Relaxed crystal structures

Sc5O5N (C2/m), relaxed in r2SCAN:
{"group": "C2/m", "cell": {"a": 9.942, "b": 4.349, "c": 6.236, "beta": 108.57}, "sites": [["Sc", "2a", 0, 0, 0], ["Sc", "4i", 0.3363, 0, 0.6651], ["Sc", "4i", 0.3462, 0, 0.1786], ["O", "2d", 0, 0.5, 0.5], ["O", "4i", 0.1769, 0, 0.8512], ["O", "4i", 0.1779, 0, 0.3269], ["N", "2b", 0, 0.5, 0]]}
